Relaxed surfaces of Gd2Si2O7 (P21/c)

Miller indices refer to the conventional cell with roughly a = 6.6 Å, b = 6.7 Å, c = 12.7 Å, beta = 108.2°. A slab's termination, or an adsorbate's site, needn't be the most stable one. Unless it was free, the lattice is the bulk crystal's, which may come from another functional.

A (10-1) slab (16 Gd, 56 O and 16 Si atoms), relaxed in r2SCAN:
88
Lattice="6.6585 0 0 0 12.2574 0 0 0 28.299" pbc="T T F"
O 0.598 3.763 7.647
O 1.632 1.284 8.029
O 2.395 10.925 8.085
Si 0.729 2.517 8.639
O 2.821 6.566 8.723
O 4.902 9.594 8.665
O 0.43 7.938 8.821
Si 2.157 0.013 8.907
Gd 0.707 5.552 8.872
O 5.059 4.995 8.958
Gd 2.628 8.977 9.014
O 5.968 1.876 9.182
Si 4.038 6.042 9.649
Si 5.832 8.62 9.574
O 3.497 0.572 9.746
Gd 5.516 11.624 9.805
Gd 4.169 3 9.932
O 1.617 3.213 9.893
O 1.085 11.968 10.106
O 4.833 7.411 10.154
O 6.268 9.597 10.803
O 3.26 10.185 10.913
O 3.538 5.246 10.982
O 0.622 5.676 11.174
O 1.98 8.002 11.321
O 5.515 3.428 11.826
Gd 2.568 0.035 11.95
O 3.246 2.332 12.07
Gd 1.16 3.57 12.123
Si 2.828 9.184 12.114
O 5.152 11.948 12.06
Si 1.205 6.805 12.166
O 0.671 1.275 12.284
O 4.084 8.496 12.836
Gd 4.52 6.157 12.915
Si 4.471 2.943 12.975
O 6.614 7.469 13.003
Si 6.12 0.567 13.053
Gd 5.966 9.752 13.08
O 1.85 10.081 13.064
O 2.229 6.269 13.291
O 5.178 1.702 13.802
O 3.965 4.103 13.953
O 0.068 4.788 14.055
O 6.59 11.846 14.244
O 2.693 0.275 14.346
O 1.48 2.676 14.497
O 4.429 10.366 15.008
Si 0.539 3.81 15.246
O 4.809 6.554 15.235
Gd 0.692 6.883 15.219
Si 2.187 1.434 15.324
O 0.044 9.166 15.296
Gd 2.138 10.478 15.384
O 2.575 8.139 15.463
O 5.987 3.103 16.015
Si 5.454 9.83 16.133
Gd 5.498 0.807 16.176
O 3.412 2.045 16.229
O 1.507 4.687 16.239
Si 3.83 7.451 16.185
Gd 4.09 4.342 16.349
O 1.144 0.949 16.473
O 4.678 8.633 16.978
O 6.036 10.959 17.125
O 3.12 11.389 17.317
O 3.399 6.45 17.386
O 0.39 7.037 17.496
O 1.826 9.224 18.145
O 5.574 4.667 18.193
O 5.042 1.164 18.406
Gd 2.49 1.377 18.367
Gd 1.142 5.011 18.494
O 3.161 3.806 18.553
Si 2.621 10.592 18.65
Si 0.826 8.015 18.725
O 0.69 2.502 19.117
Gd 4.03 7.658 19.285
O 1.599 11.64 19.341
Si 4.502 4.365 19.392
Gd 5.952 11.083 19.427
O 6.229 8.697 19.478
O 1.757 7.041 19.634
O 3.837 10.069 19.576
Si 5.929 1.861 19.66
O 4.263 5.71 20.214
O 5.027 3.093 20.27
O 6.061 0.614 20.652

A (001) slab (8 Gd, 28 O and 8 Si atoms), relaxed in r2SCAN with the first 16 atoms held:
44
Lattice="6.5605 0 0 0 6.6585 0 0 0 26.4393" pbc="T T F"
Si 5.003 4.488 11.248
Si 0.926 0.51 11.554
Gd 2.013 4.051 11.876
O 4.053 5.537 12.031
Gd 4.419 1.187 12.079
O 6.222 3.929 12.132
O 2.064 1.476 12.23
O 6.521 0.061 12.774
O 3.574 3.391 13.665
O 1.471 4.805 14.209
O 3.874 0.6 14.307
O 6.043 2.207 14.409
Gd 5.677 4.517 14.36
Gd 1.523 0.722 14.563
Si 2.609 3.839 14.885
Si 5.093 1.159 15.191
O 5.708 6.298 7.676
O 1.552 1.263 8.325
O 5.753 2.75 8.324
O 3.34 5.039 8.288
Gd 1.073 5.659 8.589
Gd 3.573 2.634 8.68
Si 4.567 6.015 8.759
Si 0.474 2.217 9.092
O 4.023 0.643 9.608
O 1.443 3.457 9.598
O 5.528 5.168 9.872
O 0.013 1.396 10.505
O 1.565 5.94 10.763
O 4.009 3.219 10.858
O 6.087 6.549 15.581
O 1.97 2.611 15.676
O 3.522 4.725 15.934
O 4.568 1.839 16.568
O 2.092 0.128 16.841
O 6.073 3.973 16.832
Si 3.061 5.546 17.348
Si 5.528 2.686 17.68
Gd 6.523 5.963 17.759
Gd 2.462 2.33 17.85
O 1.984 4.592 18.115
O 4.343 6.079 18.116
O 0.195 1.71 18.152
O 4.388 2.969 18.763

A (010) slab (16 Gd, 56 O and 16 Si atoms), relaxed in r2SCAN:
88
Lattice="6.5605 0 0 -2.7263 11.9504 0 0 0 30.1354" pbc="T T F"
O 2.567 9.773 7.901
O 1.041 6.669 8.254
Gd 2.783 7.818 8.939
O -1.401 7.88 8.882
Si 2.86 10.794 9.083
O -2.414 11.78 9.159
Si -0.09 7.008 9.324
O 1.416 11.551 9.534
O 5.063 2.197 9.644
O -0.579 5.629 10.142
Gd -0.86 9.833 10.115
O 3.247 9.718 10.312
Si 4.267 1.009 10.397
O 1.489 3.886 10.432
O 0.671 8.039 10.396
Gd 0.588 1.632 10.695
Gd 3.756 3.983 10.692
O 2.868 1.665 10.819
O 3.329 6.425 10.824
Si 0.321 4.713 11.185
O 5.201 0.642 11.725
O -1.505 11.434 11.741
O -0.699 3.581 11.766
O -1.638 8.434 11.836
Si 3.83 7.249 12.108
O 0.678 10.146 12.223
O 0.864 5.619 12.423
Gd 3.105 10.32 12.511
O 3.356 3.948 12.929
Gd 0.349 7.84 12.941
Si -0.469 11.039 12.944
O 2.671 7.974 13.019
O 4.712 6.247 13.098
O 2.808 0.482 13.648
O 0.637 2.029 13.69
Gd 4.911 1.87 13.855
Si 4.211 4.92 13.925
O -1.368 10.206 13.989
Gd 1.155 4.333 14.301
O 2.592 11.543 14.336
Si 1.783 1.352 14.623
O 5.43 4.104 14.576
O 1.178 9.357 14.938
O 0.667 6.563 15.036
O 3.167 5.387 15.099
O 2.656 2.593 15.197
Si 2.051 10.598 15.512
O -1.596 7.846 15.559
O 1.243 0.407 15.8
Gd 2.679 7.617 15.834
O 5.202 1.744 16.146
Si -0.377 7.031 16.211
Gd -1.076 10.08 16.281
O 3.198 9.921 16.446
O 1.027 11.468 16.488
O -0.878 5.703 17.037
O 1.163 3.976 17.117
Si 4.303 0.912 17.191
Gd 3.485 4.11 17.195
O 0.478 8.003 17.206
Gd 0.729 1.631 17.625
O 2.97 6.331 17.713
O 3.156 1.804 17.913
Si 0.005 4.702 18.027
O 5.472 3.516 18.299
O 5.339 0.516 18.394
O 4.534 8.37 18.369
O -1.366 11.308 18.41
Si 3.513 7.238 18.951
O 0.505 5.526 19.312
O 0.966 10.285 19.316
Gd 0.078 7.967 19.443
Gd 3.247 10.318 19.44
O 3.164 3.911 19.739
O 2.345 8.064 19.703
Si -0.432 10.942 19.738
O 0.588 2.232 19.824
Gd 4.694 2.117 20.021
O 4.414 6.321 19.993
O -1.229 9.753 20.492
O 2.418 0.399 20.602
Si 3.924 4.942 20.812
O 6.248 0.171 20.976
Si 0.975 1.157 21.053
Gd 1.052 4.132 21.196
O 5.235 4.071 21.253
O 2.793 5.281 21.881
O 1.267 2.177 22.234
